Relaxed crystal structures

K3NaVBr6 (R-3m), relaxed in r2SCAN+U:
{"group": "R-3m", "cell": {"a": 13.379, "c": 7.221}, "sites": [["K", "9d", 0.5, 0, 0.5], ["Na", "3b", 0, 0, 0.5], ["V", "3a", 0, 0, 0], ["Br", "18h", 0.0935, 0.9065, 0.219]]}

KVBr3 (P63/mmc), relaxed in r2SCAN+U:
{"group": "P6_3/mmc", "cell": {"a": 7.405, "c": 6.319}, "sites": [["K", "2d", "1/3", "2/3", 0.75], ["V", "2a", 0, 0, 0], ["Br", "6h", 0.1651, 0.3302, 0.25]]}

VReBr6 (P31m), relaxed in r2SCAN+U:
{"group": "P31m", "cell": {"a": 6.788, "c": 6.176}, "sites": [["V", "1a", 0, 0, 0.017], ["Re", "1a", 0, 0, 0.5015], ["Br", "3c", 0.3049, 0, 0.2681], ["Br", "3c", 0.7017, 0, 0.7478]]}

Cs2NbVBr6 (P-3m1), relaxed in r2SCAN+U:
{"group": "P-3m1", "cell": {"a": 7.644, "c": 6.676}, "sites": [["Cs", "2d", "1/3", "2/3", 0.244], ["Nb", "1a", 0, 0, 0], ["V", "1b", 0, 0, 0.5], ["Br", "6i", 0.161, 0.839, 0.7424]]}

Cs2TaVBr6 (P-3m1), relaxed in r2SCAN+U:
{"group": "P-3m1", "cell": {"a": 7.735, "c": 6.232}, "sites": [["Cs", "2d", "1/3", "2/3", 0.2454], ["Ta", "1a", 0, 0, 0], ["V", "1b", 0, 0, 0.5], ["Br", "6i", 0.1628, 0.8372, 0.747]]}
